Relaxed surfaces of HfSi2N4 (R-3m)

Miller indices refer to the conventional cell with roughly a = 3.0 Å, c = 29.6 Å. A slab's termination, or an adsorbate's site, needn't be the most stable one. Unless it was free, the lattice is the bulk crystal's, which may come from another functional.

A (0001) slab (2 Hf, 8 N and 4 Si atoms), relaxed in r2SCAN:
14
Lattice="3.0468 0 0 -1.5234 2.6386 0 0 0 31.492" pbc="T T F"
N 0 0 7.498
Si 1.523 0.88 7.956
N 1.523 0.88 9.689
Hf 0 0 10.885
N 0 1.759 12.081
Si 0 1.759 13.813
N 0 0 14.268
N 0 1.759 17.224
Si 0 0 17.679
N 0 0 19.411
Hf 0 1.759 20.607
N 1.523 0.88 21.803
Si 1.523 0.88 23.536
N 0 1.759 23.994
